Relaxed structures from a DFT study of an O vacancy near the interface of amorphous HfO2 on amorphous In3GaZn2O8

They can include metastable forms and reference structures, such as a clean host or a free molecule. Learned potentials proposed many of the starting structures, and made any amorphous part.

A reaction's end (Ga10H2Hf40In30O159Zn20, charge +2), relaxed in r2SCAN:
261
Lattice="11 0 0 0 11 0 0 0 26.6804" pbc="T T T"
O 4.325 5.729 0.328
In 1.724 9.262 0.3
O 5.11 10.966 0.502
O 3.479 8.255 0.73
Ga 0.834 4.076 0.751
O 10.495 5.375 0.872
In 9.632 1.808 0.973
Zn 5.081 1.839 1.086
O 0.398 7.778 1.133
O 7.004 5.266 1.404
Zn 6.899 7.36 1.411
O 7.427 9.658 1.481
O 8.849 7.329 1.561
In 9.628 9.367 1.812
O 0.566 2.605 1.903
O 0.717 10.193 1.945
O 1.927 5.032 2.003
In 4.859 9.492 1.986
In 1.852 0.95 2.103
In 3.662 6.479 2.12
In 8.88 5.255 2.325
Zn 7.238 0.371 2.382
O 3.572 2.144 2.415
Ga 0.741 6.455 2.414
O 9.247 0.382 2.49
O 6.421 2.232 2.523
Zn 5.935 4.087 2.459
O 9.135 3.188 2.753
O 5.393 7.585 2.75
O 3.139 10.392 2.973
Zn 3.035 3.775 3.322
O 2.13 7.32 3.302
O 4.604 4.997 3.466
O 5.79 10.666 3.576
O 10.511 5.891 3.655
Zn 4.286 0.864 3.824
In 1.568 9.219 3.774
O 10.283 9.066 3.906
Zn 7.763 2.426 3.974
In 10.979 3.417 3.975
O 0.707 1.28 4.231
O 7.892 5.614 4.22
In 9.969 0.112 4.534
In 5.771 6.566 4.662
In 9.244 7.356 4.689
O 1.857 3.879 4.828
O 8.021 0.669 4.942
O 7.283 8.077 4.884
In 6.65 9.919 5.368
O 3.516 1.371 5.459
O 9.784 3.655 5.641
O 7.051 3.079 5.668
O 3.862 6.888 5.73
Ga 8.076 4.644 5.843
O 1.877 9.18 5.83
In 1.554 1.323 6.211
In 2.612 5.246 6.228
O 6.308 5.475 6.345
O 4.749 9.706 6.374
O 10.724 0.088 6.518
O 9.885 7.985 6.553
Ga 3.403 8.429 6.614
Ga 4.248 0.426 6.875
Zn 5.486 3.572 6.852
In 7.631 1.432 6.962
Zn 0.316 9.203 6.98
O 7.49 10.36 7.225
O 5.567 1.562 7.412
O 8.807 5.361 7.418
O 0.996 5.572 7.441
O 3.804 4.183 7.5
In 10.548 4.02 7.671
O 2.711 0.373 7.855
O 0.851 2.332 7.93
Ga 9.126 7.103 7.934
O 9.075 2.334 8.091
Zn 6.433 6.044 8.143
O 2.967 8.092 8.421
In 10.334 0.602 8.562
O 7.526 7.588 8.749
O 6.35 4.058 8.778
O 0.521 9.765 8.871
Zn 1.399 6.7 8.978
In 7.036 9.711 9.119
O 10.392 7.045 9.277
Zn 5.406 1.32 9.419
Zn 2.106 2.048 9.385
In 4.343 4.449 9.541
In 2.631 9.943 9.463
O 4.921 10.391 9.606
O 7.272 1.169 9.713
O 9.077 10.047 9.737
In 8.015 3.352 9.759
O 10.027 4.271 9.797
O 5.318 6.402 9.752
O 3.988 2.452 9.909
O 2.669 5.639 10.187
Ga 10.518 8.803 10.265
O 10.445 1.244 10.514
O 2.299 0.517 10.749
In 3.731 7.371 10.661
O 1.321 7.934 10.728
Ga 9.782 5.933 10.782
In 6.977 7.075 11.025
O 1.643 3.011 11.193
O 7.982 5.278 11.165
O 6.595 9.101 11.162
In 8.555 0.584 11.252
O 9.146 7.681 11.327
In 10.604 3.075 11.611
O 3.494 9.156 11.623
Ga 5.103 10.142 11.572
O 8.492 2.709 11.772
Zn 0.75 0.401 11.85
In 3.546 1.952 11.957
O 4.036 4.08 12.117
In 2.045 4.852 12.076
O 10.826 9.696 12.059
O 5.409 0.896 12.248
O 10.876 5.278 12.165
O 5.25 6.802 12.469
In 1.373 8.355 12.786
Zn 8.067 4.254 12.892
O 8.055 10.706 13.028
In 9.122 8.811 13.093
O 10.777 1.508 13.161
Ga 4.988 5.142 13.231
O 2.249 6.486 13.449
O 2.576 1.008 13.584
O 5.181 9.866 13.701
O 6.407 4.131 13.788
O 10.684 7.59 13.919
Zn 5.801 8.03 13.927
O 1.188 3.902 13.95
O 7.666 7.696 14.004
Hf 6.353 0.416 14.193
Zn 3.355 10.382 14.336
O 9.256 4.672 14.364
Hf 0.083 5.675 14.359
Zn 9.75 0.705 14.67
Hf 1.137 2.042 14.68
O 2.237 8.779 14.723
O 4.342 5.306 14.999
O 5.205 1.943 15.092
O 8.061 0.401 15.39
Hf 3.114 6.954 15.377
O 0.462 10.944 15.382
Zn 8.32 6.749 15.487
O 10.354 2.399 15.723
Hf 5.822 3.898 15.742
O 4.882 7.97 15.659
O 1.527 5.825 15.948
O 2.445 2.368 16.217
O 10.033 6.017 16.239
O 5.861 10.798 16.222
Hf 9.233 3.948 16.327
O 7.035 5.417 16.332
O 3.114 10.732 16.308
O 7.503 2.791 16.408
Hf 1.359 9.743 16.63
Hf 4.326 1.224 16.831
O 7.639 7.932 17.023
Hf 5.798 8.916 17.169
Hf 7.752 0.882 17.304
O 4.637 3.405 17.341
O 2.503 7.813 17.33
O 10.809 8.319 17.389
O 0.093 4.096 17.56
O 9.492 10.694 17.621
Hf 0.638 6.449 17.672
Hf 1.974 3.321 17.876
O 8.656 4.629 18.182
Hf 7.104 6.01 18.297
Hf 9.024 8.809 18.308
O 5.933 1.292 18.358
O 5.316 7.366 18.417
O 4.488 9.868 18.527
O 7.221 10.016 18.508
O 1.277 10.713 18.47
O 9.029 1.957 18.642
O 3.306 1.91 18.693
O 2.16 5.136 18.758
O 0.78 2.178 19.132
Hf 10.49 0.501 19.208
O 6.024 4.76 19.272
Hf 3.594 8.12 19.345
Hf 5.181 3.002 19.394
Hf 10.097 3.7 19.383
O 10.675 5.842 19.504
O 8.366 7.17 19.47
O 1.469 7.707 19.759
H 7.685 2.327 19.866
O 10.002 9.507 19.981
Hf 5.877 10.644 20.028
Hf 2.491 0.675 20.108
O 6.949 2.458 20.5
O 3.609 6.547 20.644
O 4.543 1.049 20.71
O 8.713 4.426 20.701
Hf 1.516 5.779 20.652
O 2.696 9.723 20.73
H 9.929 1.982 20.774
O 5.071 9.015 20.928
O 0.588 0.23 21.017
O 0.42 3.979 21.081
Hf 9.286 6.31 21.131
O 4.383 3.679 21.154
Hf 0.688 9.067 21.206
O 7.367 10.663 21.331
O 2.316 1.95 21.721
O 0.073 6.973 21.874
Hf 0.365 2.168 22.144
Hf 7.53 3.641 22.141
O 8.079 7.605 22.103
Hf 4.37 5.514 22.242
O 6.393 5.29 22.384
O 2.24 5.62 22.541
Hf 3.896 9.134 22.609
Hf 8.224 9.534 22.64
Hf 4.187 2.146 22.666
O 1.955 8.553 22.813
O 10.242 9.4 22.789
O 4.2 0.037 23.11
O 8.792 5.285 23.06
O 6.243 2.369 23.187
O 9.003 2.607 23.205
O 4.78 7.366 23.282
O 4.049 4.044 23.625
O 0.632 0.672 23.749
O 0.522 3.25 23.84
Hf 7.238 6.641 23.835
Hf 1.352 6.868 23.844
O 7.251 8.694 24.233
O 8.651 10.931 24.205
Hf 9.789 4.177 24.545
O 3.247 1.838 24.574
Hf 7.568 1.665 24.653
Hf 10.52 10.233 24.704
O 6.146 0.214 24.906
O 10.91 5.905 24.872
O 3.747 9.195 24.853
O 5.752 5.79 25.005
O 2.797 6.288 25.048
Hf 4.138 0.11 25.274
Hf 1.215 1.848 25.327
O 0.592 8.489 25.252
O 8.027 3.527 25.366
O 8.4 6.312 25.468
Hf 3.862 4.292 25.606
Hf 4.473 7.374 25.619
Hf 7.27 9.902 26.103
O 10.867 0.521 26.227
O 10.585 3.083 26.183
O 9.277 9.152 26.203
O 2.164 3.505 26.292
Zn 6.761 4.648 26.287
O 5.295 3.134 26.368
Hf 10.026 7.117 26.354
O 2.408 0.309 26.519
O 6.062 8.268 26.539
O 7.965 0.976 26.593

A reaction's end (Ga10H2Hf40In30O159Zn20, charge +2), relaxed in r2SCAN:
261
Lattice="11 0 0 0 11 0 0 0 26.6804" pbc="T T T"
O 4.346 5.737 0.315
In 1.73 9.264 0.289
O 5.085 10.976 0.51
O 3.48 8.257 0.721
Ga 0.82 4.08 0.755
O 10.483 5.375 0.882
In 9.607 1.829 0.98
Zn 5.061 1.846 1.096
O 0.424 7.758 1.109
O 6.998 5.282 1.418
Zn 6.9 7.376 1.437
O 7.431 9.663 1.487
O 8.854 7.34 1.56
In 9.622 9.381 1.817
O 0.556 2.611 1.91
O 0.71 10.181 1.935
O 1.93 5.035 1.996
In 4.845 9.497 1.985
In 1.832 0.949 2.114
In 3.664 6.483 2.106
In 8.877 5.261 2.332
Zn 7.228 0.38 2.374
O 3.555 2.144 2.421
Ga 0.746 6.454 2.417
O 9.243 0.394 2.496
O 6.413 2.239 2.525
Zn 5.935 4.093 2.469
O 9.124 3.194 2.76
O 5.385 7.594 2.758
O 3.125 10.395 2.975
Zn 3.029 3.782 3.319
O 2.135 7.322 3.299
O 4.598 5.004 3.464
O 5.781 10.671 3.572
O 10.511 5.9 3.657
Zn 4.275 0.865 3.828
In 1.561 9.215 3.776
O 10.279 9.068 3.907
Zn 7.754 2.426 3.98
In 10.975 3.415 3.979
O 0.704 1.275 4.231
O 7.891 5.617 4.226
In 9.96 0.114 4.539
In 5.764 6.57 4.666
In 9.24 7.359 4.693
O 1.852 3.883 4.826
O 8.013 0.67 4.945
O 7.279 8.081 4.878
In 6.643 9.921 5.364
O 3.512 1.369 5.466
O 9.781 3.653 5.643
O 7.047 3.079 5.674
O 3.857 6.887 5.733
Ga 8.072 4.644 5.847
O 1.873 9.179 5.832
In 1.551 1.312 6.214
In 2.61 5.242 6.231
O 6.306 5.477 6.346
O 4.745 9.704 6.372
O 10.72 0.084 6.519
O 9.882 7.983 6.557
Ga 3.398 8.428 6.616
Ga 4.246 0.423 6.88
Zn 5.483 3.57 6.857
In 7.627 1.429 6.968
Zn 0.314 9.199 6.984
O 7.486 10.356 7.224
O 5.564 1.559 7.415
O 8.805 5.356 7.422
O 0.994 5.569 7.442
O 3.803 4.183 7.504
In 10.548 4.016 7.673
O 2.708 0.365 7.86
O 0.85 2.326 7.929
Ga 9.126 7.097 7.938
O 9.075 2.331 8.091
Zn 6.429 6.04 8.146
O 2.965 8.088 8.42
In 10.331 0.598 8.563
O 6.35 4.054 8.779
O 7.526 7.583 8.751
O 0.52 9.762 8.873
Zn 1.401 6.699 8.977
In 7.034 9.704 9.118
O 10.393 7.04 9.278
Zn 5.409 1.314 9.423
Zn 2.108 2.041 9.382
In 4.343 4.444 9.547
In 2.63 9.934 9.47
O 4.926 10.385 9.605
O 7.276 1.168 9.713
O 9.075 10.041 9.736
In 8.016 3.349 9.762
O 10.028 4.265 9.798
O 5.318 6.398 9.755
O 3.989 2.446 9.905
O 2.668 5.638 10.186
Ga 10.516 8.798 10.266
O 10.444 1.236 10.514
In 3.734 7.364 10.672
O 1.321 7.935 10.728
O 2.3 0.513 10.75
Ga 9.783 5.927 10.783
In 6.98 7.072 11.026
O 1.646 3.008 11.188
O 7.984 5.273 11.164
O 6.602 9.1 11.165
In 8.554 0.576 11.253
O 9.149 7.675 11.329
In 10.608 3.066 11.61
O 3.495 9.155 11.619
Ga 5.107 10.138 11.572
Zn 0.75 0.393 11.847
O 8.496 2.703 11.775
In 3.55 1.949 11.954
O 4.039 4.081 12.104
In 2.044 4.849 12.074
O 10.824 9.69 12.062
O 5.417 0.896 12.24
O 10.873 5.27 12.169
O 5.247 6.804 12.464
In 1.37 8.353 12.786
Zn 8.071 4.248 12.893
O 8.068 10.702 13.038
In 9.122 8.8 13.098
O 10.792 1.502 13.158
Ga 4.991 5.141 13.221
O 2.253 6.489 13.44
O 2.592 1.007 13.588
O 5.186 9.866 13.692
O 6.407 4.133 13.777
O 1.198 3.901 13.943
O 10.684 7.58 13.925
Zn 5.806 8.03 13.923
O 7.667 7.676 13.996
Hf 6.355 0.423 14.19
Zn 3.366 10.382 14.342
O 9.248 4.67 14.376
Hf 0.082 5.665 14.361
Zn 9.753 0.7 14.662
Hf 1.152 2.043 14.677
O 2.236 8.784 14.721
O 4.337 5.305 14.987
O 5.205 1.943 15.082
O 8.059 0.424 15.394
Hf 3.117 6.951 15.369
O 0.462 10.937 15.387
Zn 8.312 6.71 15.476
O 10.372 2.4 15.693
Hf 5.813 3.899 15.737
O 4.883 7.973 15.653
O 1.528 5.82 15.939
O 2.439 2.382 16.231
O 5.856 10.793 16.202
Hf 9.247 3.92 16.337
O 7.002 5.428 16.338
O 10.037 5.991 16.253
O 3.105 10.743 16.315
O 7.5 2.8 16.398
Hf 1.372 9.734 16.621
Hf 4.338 1.233 16.837
O 7.642 7.934 17.002
Hf 5.811 8.932 17.149
Hf 7.755 0.911 17.308
O 4.672 3.39 17.34
O 2.51 7.815 17.307
O 10.816 8.307 17.377
O 0.096 4.052 17.589
O 9.482 10.666 17.593
Hf 0.645 6.442 17.663
Hf 1.972 3.292 17.909
O 8.632 4.621 18.18
O 5.92 1.27 18.347
Hf 7.087 6.011 18.299
Hf 9.02 8.787 18.286
O 5.317 7.376 18.402
O 9.162 1.974 18.475
O 4.505 9.875 18.507
O 7.232 10.019 18.517
O 1.25 10.704 18.5
O 3.315 1.88 18.686
O 2.18 5.116 18.747
Hf 10.47 0.488 19.142
O 0.821 2.131 19.238
O 5.988 4.829 19.323
Hf 3.641 8.129 19.329
Hf 5.241 3.024 19.445
Hf 10.03 3.685 19.383
O 10.681 5.849 19.491
O 8.355 7.172 19.46
O 1.495 7.664 19.695
O 10.041 9.487 19.943
Hf 5.874 10.699 20.006
Hf 2.477 0.741 20.128
O 6.816 2.47 20.539
Hf 1.545 5.751 20.625
O 3.617 6.568 20.642
O 4.469 1.031 20.724
O 8.701 4.462 20.701
O 2.615 9.764 20.719
H 9.858 2.081 20.769
O 5.018 9.051 20.897
O 0.376 0.251 21.149
O 4.262 3.69 21.14
O 0.411 4.029 21.078
Hf 9.284 6.314 21.117
Hf 0.719 8.918 21.121
O 7.317 10.646 21.365
O 2.24 1.929 21.767
O 0.093 6.999 21.84
H 10.823 10.847 21.887
Hf 7.473 3.526 22.03
O 8.082 7.619 22.09
Hf 0.297 2.33 22.188
Hf 4.387 5.513 22.225
O 6.404 5.243 22.371
O 2.241 5.626 22.529
Hf 3.879 9.149 22.6
Hf 4.157 2.163 22.672
Hf 8.191 9.533 22.661
O 10.241 9.532 22.708
O 1.947 8.543 22.791
O 8.855 5.34 23.046
O 4.175 0.05 23.12
O 8.991 2.614 23.208
O 6.199 2.358 23.253
O 4.761 7.379 23.263
O 4.046 4.062 23.627
O 0.56 0.738 23.76
Hf 7.279 6.591 23.812
O 0.501 3.344 23.869
Hf 1.377 6.859 23.854
O 8.625 10.916 24.233
O 7.271 8.644 24.259
O 3.223 1.857 24.576
Hf 9.717 4.248 24.579
Hf 7.549 1.677 24.664
Hf 10.503 10.258 24.729
O 6.138 0.194 24.915
O 10.939 5.928 24.9
O 3.742 9.202 24.851
O 5.774 5.81 24.99
O 2.812 6.293 25.056
O 0.587 8.517 25.226
Hf 4.127 0.122 25.273
Hf 1.191 1.868 25.338
O 8.004 3.519 25.408
O 8.445 6.215 25.461
Hf 3.848 4.298 25.607
Hf 4.498 7.385 25.6
Hf 7.268 9.9 26.107
O 10.851 0.523 26.242
O 10.569 3.086 26.19
O 9.277 9.147 26.206
O 2.151 3.518 26.295
Zn 6.732 4.658 26.306
O 5.276 3.14 26.377
Hf 10.034 7.124 26.364
O 2.386 0.32 26.507
O 7.946 0.973 26.609
O 6.058 8.277 26.561

A reaction's end (Ga10H2Hf40In30O159Zn20, charge +2), relaxed in r2SCAN:
261
Lattice="11 0 0 0 11 0 0 0 26.6804" pbc="T T T"
O 4.324 5.728 0.32
In 1.724 9.255 0.305
O 5.112 10.962 0.517
O 3.471 8.244 0.732
Ga 0.827 4.067 0.761
O 10.496 5.367 0.885
In 9.624 1.803 0.978
Zn 5.077 1.831 1.098
O 0.396 7.766 1.135
O 7.005 5.25 1.398
Zn 6.893 7.338 1.422
O 7.443 9.652 1.497
O 8.844 7.317 1.559
In 9.633 9.357 1.82
O 0.559 2.596 1.91
O 1.925 5.02 2.015
In 4.853 9.477 1.988
O 0.722 10.178 1.955
In 1.841 0.942 2.149
In 3.659 6.468 2.116
In 8.876 5.247 2.33
Zn 7.242 0.363 2.397
O 3.567 2.134 2.425
Zn 5.929 4.076 2.449
Ga 0.739 6.444 2.421
O 9.254 0.376 2.496
O 6.415 2.22 2.538
O 9.13 3.182 2.757
O 5.39 7.572 2.756
O 3.141 10.381 2.987
Zn 3.035 3.767 3.332
O 2.13 7.306 3.307
O 4.603 4.987 3.463
O 5.792 10.649 3.578
O 10.509 5.882 3.662
Zn 4.298 0.856 3.827
In 1.571 9.203 3.781
O 10.282 9.055 3.91
Zn 7.761 2.425 3.98
In 10.976 3.417 3.978
O 0.712 1.273 4.229
O 7.888 5.607 4.221
In 9.97 0.105 4.536
In 5.769 6.556 4.664
In 9.242 7.348 4.696
O 1.855 3.862 4.84
O 8.02 0.662 4.94
O 7.282 8.066 4.89
In 6.652 9.909 5.372
O 3.523 1.37 5.458
O 9.781 3.649 5.642
O 7.049 3.074 5.673
O 3.862 6.881 5.73
Ga 8.072 4.64 5.846
O 1.88 9.171 5.835
In 1.56 1.333 6.208
In 2.614 5.239 6.232
O 6.307 5.47 6.35
O 4.752 9.703 6.376
O 10.73 0.092 6.514
O 9.884 7.991 6.553
Ga 3.408 8.424 6.615
Ga 4.25 0.424 6.875
Zn 5.486 3.566 6.859
In 7.632 1.426 6.96
Zn 0.317 9.206 6.978
O 7.494 10.355 7.226
O 5.57 1.555 7.418
O 8.81 5.367 7.412
O 0.996 5.576 7.436
O 3.804 4.178 7.506
In 10.549 4.023 7.669
O 2.713 0.376 7.853
O 0.853 2.336 7.926
Ga 9.125 7.109 7.934
O 9.073 2.333 8.087
Zn 6.436 6.046 8.146
O 2.978 8.091 8.42
In 10.337 0.606 8.559
O 6.353 4.057 8.778
O 7.527 7.592 8.751
O 0.524 9.771 8.863
Zn 1.403 6.702 8.971
In 7.04 9.718 9.125
O 10.395 7.048 9.272
Zn 5.409 1.312 9.424
Zn 2.113 2.048 9.377
In 4.35 4.449 9.548
In 2.631 9.941 9.461
O 4.923 10.383 9.616
O 7.276 1.155 9.718
O 9.083 10.049 9.735
In 8.017 3.345 9.755
O 10.025 4.272 9.789
O 5.325 6.405 9.756
O 3.994 2.45 9.903
O 2.675 5.643 10.179
Ga 10.521 8.808 10.256
O 10.446 1.25 10.508
O 2.304 0.517 10.744
In 3.735 7.376 10.655
O 1.337 7.949 10.703
Ga 9.78 5.936 10.772
In 6.982 7.086 11.031
O 1.648 3.013 11.181
O 7.982 5.282 11.158
O 6.618 9.118 11.177
In 8.563 0.58 11.26
O 9.151 7.683 11.322
In 10.607 3.081 11.605
O 3.503 9.153 11.637
Ga 5.113 10.145 11.584
Zn 0.754 0.41 11.843
O 8.492 2.709 11.764
In 3.55 1.956 11.949
O 10.835 9.701 12.041
O 4.051 4.086 12.1
In 2.055 4.852 12.065
O 10.885 5.285 12.147
O 5.416 0.906 12.252
O 5.262 6.806 12.472
In 1.391 8.369 12.759
Zn 8.049 4.251 12.876
O 10.778 1.517 13.149
In 9.136 8.812 13.088
O 8.102 10.726 13.067
Ga 5 5.141 13.225
O 2.256 6.494 13.422
O 2.577 1.017 13.573
O 5.202 9.875 13.698
O 6.407 4.128 13.801
O 1.189 3.903 13.934
O 10.705 7.605 13.898
Zn 5.809 8.037 13.931
O 7.674 7.7 13.994
Hf 6.352 0.446 14.21
O 9.261 4.666 14.329
Hf 0.086 5.687 14.326
Zn 3.377 10.398 14.311
Zn 9.732 0.694 14.645
Hf 1.132 2.045 14.672
O 2.251 8.791 14.693
O 4.329 5.308 14.984
O 5.205 1.957 15.11
O 8.037 0.509 15.409
Hf 3.115 6.96 15.352
O 0.447 10.936 15.356
Zn 8.299 6.763 15.493
O 10.351 2.4 15.709
O 4.878 7.98 15.659
Hf 5.798 3.919 15.764
O 1.524 5.836 15.909
O 2.432 2.368 16.216
O 10.027 6.035 16.195
O 5.859 10.804 16.219
Hf 9.242 3.958 16.275
O 6.978 5.467 16.33
O 3.121 10.738 16.273
O 7.497 2.844 16.462
Hf 1.385 9.726 16.574
Hf 4.316 1.233 16.85
O 7.618 7.963 17.013
Hf 5.781 8.946 17.164
Hf 7.747 0.943 17.342
O 4.614 3.424 17.347
O 2.467 7.815 17.289
O 10.793 8.331 17.371
O 0.116 4.134 17.507
Hf 0.636 6.469 17.625
O 9.449 10.686 17.56
Hf 2.015 3.338 17.877
O 8.657 4.689 18.125
Hf 7.07 6.046 18.295
Hf 9.003 8.812 18.297
O 5.904 1.286 18.355
O 5.292 7.393 18.418
O 1.31 10.727 18.405
O 4.467 9.893 18.511
O 7.214 10.04 18.548
O 9.162 1.985 18.626
O 3.302 1.911 18.697
O 2.14 5.161 18.755
Hf 10.554 0.472 19.055
O 0.787 2.217 19.144
Hf 10.077 3.785 19.281
O 6.008 4.818 19.299
Hf 3.6 8.155 19.375
Hf 5.247 3.021 19.46
O 10.682 5.878 19.483
O 8.355 7.188 19.465
O 1.484 7.746 19.783
O 10.035 9.533 19.927
Hf 5.825 10.68 20.022
Hf 2.443 0.772 20.151
O 6.839 2.477 20.555
Hf 1.51 5.821 20.632
O 3.586 6.55 20.643
O 4.476 1.051 20.741
H 8.76 1.302 20.743
O 8.709 4.441 20.661
O 2.602 9.826 20.769
O 4.953 9.014 20.885
O 0.46 0.371 20.986
H 9.262 0.915 21.15
O 0.282 3.916 21.088
Hf 9.275 6.307 21.129
O 4.303 3.694 21.156
Hf 0.651 9.107 21.213
O 7.176 10.568 21.454
O 2.289 1.982 21.81
O 0.062 6.994 21.857
Hf 7.485 3.567 22.037
O 8.049 7.59 22.099
Hf 4.362 5.51 22.233
Hf 0.36 2.228 22.261
O 6.386 5.254 22.372
O 2.207 5.599 22.523
Hf 3.859 9.152 22.622
Hf 4.198 2.159 22.688
Hf 8.175 9.496 22.692
O 1.933 8.557 22.82
O 10.217 9.421 22.778
O 8.831 5.305 23.043
O 4.186 0.048 23.138
O 9.083 2.6 23.119
O 6.242 2.36 23.255
O 4.745 7.375 23.27
O 4.051 4.056 23.636
O 0.638 0.676 23.789
Hf 7.266 6.575 23.825
Hf 1.357 6.857 23.841
O 0.59 3.283 23.901
O 8.652 10.915 24.218
O 7.265 8.629 24.284
Hf 9.775 4.195 24.533
O 3.269 1.856 24.615
Hf 7.575 1.64 24.65
Hf 10.521 10.222 24.716
O 6.157 0.184 24.919
O 10.926 5.901 24.883
O 3.74 9.196 24.866
O 5.764 5.794 25.002
O 2.802 6.28 25.041
Hf 4.146 0.11 25.288
O 8.039 3.503 25.333
O 0.59 8.483 25.254
Hf 1.232 1.827 25.386
O 8.428 6.222 25.472
Hf 3.86 4.277 25.617
Hf 4.479 7.368 25.606
Hf 7.27 9.884 26.13
O 10.581 3.069 26.186
O 9.276 9.131 26.207
O 10.861 0.495 26.252
O 2.172 3.492 26.328
Zn 6.778 4.631 26.276
O 5.305 3.144 26.396
Hf 10.029 7.103 26.361
O 2.408 0.303 26.528
O 7.956 0.971 26.602
O 6.042 8.272 26.576
